Relaxed structures: P63mc AlN(10-10) on I41/a CaMoO4(101)

4 cells of AlN(10-10) on 2 of CaMoO4(101), with [0001] along [010]; the film is strained by +4.8% and +0.3% in the plane and −1.0% along its normal. The learned potential PET-MAD placed the film on the substrate, for up to three pairs of terminations. DFT then relaxed up to 6 Å on each side of the interface, with the rest of the substrate held and the rest of the film rigid, and the same atoms of each slab alone.

The interface (56 Al, 16 Ca, 16 Mo, 56 N and 64 O atoms), relaxed in r2SCAN+rVV10:
208
Lattice="5.2092 0 0 0 12.4472 0 0 0 50.4" pbc="T T F"
O 1.528 5.68 7.087
O 4.133 11.903 7.087
Ca 2.656 1.229 7.514
O 3.224 3.433 7.492
Ca 0.052 7.452 7.514
O 0.619 9.657 7.492
O 0.702 2.511 8.004
O 3.307 8.735 8.004
Mo 2.566 4.871 8.256
Mo 5.171 11.095 8.256
O 3.959 5.946 8.595
O 1.354 12.17 8.595
O 3.961 1.038 9.34
O 1.357 7.262 9.34
Mo 0.012 2.276 9.596
Mo 2.616 8.499 9.596
O 1.731 4.484 9.798
O 4.336 10.707 9.798
O 4.386 3.67 10.32
O 1.781 9.893 10.32
O 1.32 1.719 10.667
O 3.925 7.942 10.667
Ca 5.201 5.879 10.755
Ca 2.596 12.103 10.755
Ca 2.6 3.356 11.91
Ca 5.205 9.579 11.91
O 3.952 1.324 11.999
O 1.348 7.548 11.999
O 3.404 5.59 12.374
O 0.799 11.813 12.374
O 0.799 4.781 12.747
O 3.404 11.005 12.747
Mo 0 0.773 13.115
Mo 2.605 6.997 13.115
O 1.262 1.987 13.436
O 3.866 8.211 13.436
O 3.947 3.217 13.977
O 1.343 9.44 13.977
Mo 0 4.43 14.298
Mo 2.605 10.654 14.298
O 4.41 0.422 14.666
O 1.805 6.646 14.666
O 4.41 5.838 15.039
O 1.805 12.061 15.039
O 1.262 3.886 15.429
O 3.866 10.109 15.429
Ca 2.605 1.863 15.481
Ca 0 8.087 15.481
O 3.947 3.498 16.715
Ca 2.605 5.52 16.664
O 1.343 9.722 16.715
Ca 0 11.744 16.664
O 0.799 1.546 17.105
O 3.404 7.77 17.105
O 3.404 0.738 17.478
O 0.799 6.961 17.478
Mo 0 2.954 17.846
Mo 2.605 9.177 17.846
O 1.262 4.167 18.167
O 3.866 10.391 18.167
O 3.947 5.397 18.708
O 1.343 11.62 18.708
Mo 2.605 0.387 19.029
Mo 0 6.61 19.029
O 4.41 2.603 19.398
O 1.805 8.826 19.398
O 1.805 1.794 19.77
O 4.41 8.018 19.77
O 1.251 6.06 20.148
Ca 0.027 10.266 20.189
O 3.881 12.298 20.155
Ca 2.6 4.03 20.277
O 1.404 11.906 21.259
Ca 0.101 1.453 21.382
Ca 2.478 7.696 21.38
O 3.483 9.965 21.713
O 0.783 3.719 21.821
O 3.756 5.577 21.82
O 3.647 2.905 22.356
O 0.589 8.899 22.421
Mo 2.756 11.465 22.364
Mo 5.081 4.9 22.796
O 4.117 0.087 22.856
O 1.007 6.225 22.85
O 1.684 1.159 23.277
O 3.239 8.003 23.507
Mo 4.745 8.867 23.829
O 1.98 10.872 23.778
Mo 2.889 2.339 23.879
O 1.99 3.743 24.282
O 4.559 4.839 24.588
Ca 2.214 6.214 24.789
O 4.563 10.395 24.821
Ca 0.666 12.364 24.823
O 4.387 1.852 24.875
O 0.12 7.773 25.101
N 2.247 1.561 26.527
Al 4.273 4.681 26.607
Al 4.108 1.625 26.657
N 2.43 4.751 26.705
N 2.497 7.728 26.682
Al 4.095 10.786 26.654
N 2.283 10.924 26.674
Al 4.339 7.755 26.777
N 4.903 12.44 27.288
N 4.936 3.134 27.42
Al 1.679 3.155 27.366
Al 1.722 9.323 27.401
Al 1.702 0.017 27.482
N 5.043 6.186 27.479
N 4.971 9.338 27.489
Al 1.781 6.236 27.585
Al 4.286 0.003 29.204
N 2.338 3.112 29.216
Al 4.285 3.131 29.227
N 2.342 0.025 29.258
N 2.381 6.23 29.345
Al 4.316 6.21 29.275
N 2.352 9.338 29.254
Al 4.292 9.338 29.267
Al 1.695 1.578 30.116
N 4.946 1.557 30.084
Al 1.706 4.653 30.13
N 4.965 4.657 30.126
Al 1.708 7.8 30.141
N 4.966 7.781 30.122
Al 1.702 10.893 30.112
N 4.952 10.913 30.101
N 2.352 1.56 31.905
Al 4.302 1.56 31.901
N 2.352 4.672 31.905
Al 4.302 4.672 31.901
N 2.352 7.783 31.905
Al 4.302 7.784 31.901
N 2.352 10.895 31.905
Al 4.302 10.896 31.901
Al 1.698 0.004 32.783
N 4.957 0.005 32.78
Al 1.698 3.116 32.783
N 4.957 3.117 32.78
Al 1.698 6.228 32.783
N 4.957 6.229 32.78
Al 1.698 9.339 32.783
N 4.957 9.34 32.78
N 2.352 0.004 34.564
Al 4.302 0.005 34.56
N 2.352 3.116 34.564
Al 4.302 3.116 34.56
N 2.352 6.228 34.564
Al 4.302 6.228 34.56
N 2.352 9.339 34.564
Al 4.302 9.34 34.56
Al 1.698 1.56 35.442
N 4.957 1.561 35.439
Al 1.698 4.672 35.442
N 4.957 4.673 35.439
Al 1.698 7.784 35.442
N 4.957 7.785 35.439
Al 1.698 10.895 35.442
N 4.957 10.896 35.439
N 2.352 1.56 37.223
Al 4.302 1.56 37.219
N 2.352 4.672 37.223
Al 4.302 4.672 37.219
N 2.352 7.783 37.223
Al 4.302 7.784 37.219
N 2.352 10.895 37.223
Al 4.302 10.896 37.219
Al 1.698 0.004 38.101
N 4.957 0.005 38.097
Al 1.698 3.116 38.101
N 4.957 3.117 38.097
Al 1.698 6.228 38.101
N 4.957 6.229 38.097
Al 1.698 9.339 38.101
N 4.957 9.34 38.097
N 2.362 0.003 39.89
Al 4.321 0.004 39.886
N 2.362 3.115 39.89
Al 4.321 3.115 39.886
N 2.362 6.227 39.89
Al 4.321 6.227 39.886
N 2.362 9.339 39.89
Al 4.321 9.339 39.886
Al 1.684 1.56 40.715
N 4.964 1.56 40.74
Al 1.684 4.671 40.715
N 4.964 4.672 40.74
Al 1.684 7.783 40.715
N 4.964 7.784 40.74
Al 1.684 10.895 40.715
N 4.964 10.895 40.74
N 2.391 1.561 42.576
Al 4.351 1.559 42.611
N 2.391 4.673 42.576
Al 4.351 4.671 42.611
N 2.391 7.785 42.576
Al 4.351 7.783 42.611
N 2.391 10.896 42.576
Al 4.351 10.895 42.611
Al 1.569 0.005 43.154
Al 1.569 3.117 43.154
Al 1.569 6.229 43.154
Al 1.569 9.341 43.154
N 5.015 0.003 43.32
N 5.015 3.114 43.32
N 5.015 6.226 43.32
N 5.015 9.338 43.32

The strained slab of P63mc AlN(10-10) alone (56 Al and 56 N atoms), relaxed in r2SCAN+rVV10:
112
Lattice="5.2092 0 0 0 12.4472 0 0 0 30.24" pbc="T T F"
N 2.407 1.549 6.795
N 2.407 4.661 6.795
N 2.407 7.773 6.795
N 2.407 10.885 6.795
Al 4.168 1.549 6.964
Al 4.168 4.661 6.964
Al 4.168 7.773 6.964
Al 4.168 10.885 6.964
Al 1.743 3.105 7.503
N 4.991 3.105 7.548
Al 1.743 6.217 7.503
N 4.991 6.217 7.548
Al 1.743 9.329 7.503
N 4.991 9.329 7.548
Al 1.743 12.441 7.503
N 4.991 12.441 7.548
N 2.353 3.105 9.378
Al 4.286 3.105 9.395
N 2.353 6.217 9.378
Al 4.286 6.217 9.395
N 2.353 9.329 9.378
Al 4.286 9.329 9.395
N 2.353 12.441 9.378
Al 4.285 12.441 9.395
Al 1.711 1.549 10.229
N 4.958 1.549 10.23
Al 1.711 4.661 10.229
N 4.958 4.661 10.23
Al 1.711 7.773 10.229
N 4.958 7.773 10.23
Al 1.711 10.885 10.229
N 4.958 10.885 10.23
N 2.348 1.549 12.024
Al 4.299 1.55 12.02
N 2.348 4.661 12.024
Al 4.299 4.662 12.02
N 2.348 7.773 12.024
Al 4.299 7.773 12.02
N 2.348 10.884 12.024
Al 4.299 10.885 12.02
Al 1.694 3.105 12.902
N 4.953 3.106 12.898
Al 1.694 6.217 12.902
N 4.953 6.218 12.898
Al 1.694 9.329 12.902
N 4.953 9.33 12.898
Al 1.694 12.44 12.902
N 4.953 12.441 12.898
N 2.348 3.105 14.683
Al 4.299 3.106 14.679
N 2.348 6.217 14.683
Al 4.299 6.217 14.679
N 2.348 9.329 14.683
Al 4.299 9.329 14.679
N 2.348 12.44 14.683
Al 4.299 12.441 14.679
Al 1.694 1.549 15.561
N 4.953 1.55 15.557
Al 1.694 4.661 15.561
N 4.953 4.662 15.557
Al 1.694 7.773 15.561
N 4.953 7.774 15.557
Al 1.694 10.884 15.561
N 4.953 10.886 15.557
N 2.348 1.549 17.342
Al 4.299 1.55 17.338
N 2.348 4.661 17.342
Al 4.299 4.662 17.338
N 2.348 7.773 17.342
Al 4.299 7.773 17.338
N 2.348 10.884 17.342
Al 4.299 10.885 17.338
Al 1.694 3.105 18.22
N 4.953 3.106 18.216
Al 1.694 6.217 18.22
N 4.953 6.218 18.216
Al 1.694 9.329 18.22
N 4.953 9.33 18.216
Al 1.694 12.44 18.22
N 4.953 12.441 18.216
N 2.358 3.104 20.009
Al 4.318 3.105 20.005
N 2.358 6.216 20.009
Al 4.318 6.216 20.005
N 2.358 9.328 20.009
Al 4.318 9.328 20.005
N 2.358 12.44 20.009
Al 4.318 12.44 20.005
Al 1.681 1.549 20.834
Al 1.681 4.66 20.834
Al 1.681 7.772 20.834
Al 1.681 10.884 20.834
N 4.961 1.549 20.858
N 4.961 4.661 20.858
N 4.961 7.773 20.858
N 4.961 10.885 20.858
Al 4.347 1.548 22.729
N 2.387 1.55 22.695
N 2.387 4.662 22.695
Al 4.347 4.66 22.729
N 2.387 7.774 22.695
Al 4.347 7.772 22.729
N 2.387 10.886 22.695
Al 4.347 10.884 22.729
Al 1.566 3.106 23.273
Al 1.566 6.218 23.273
Al 1.566 9.33 23.273
Al 1.566 12.442 23.273
N 5.012 3.104 23.439
N 5.012 6.215 23.439
N 5.012 9.327 23.439
N 5.012 12.439 23.439
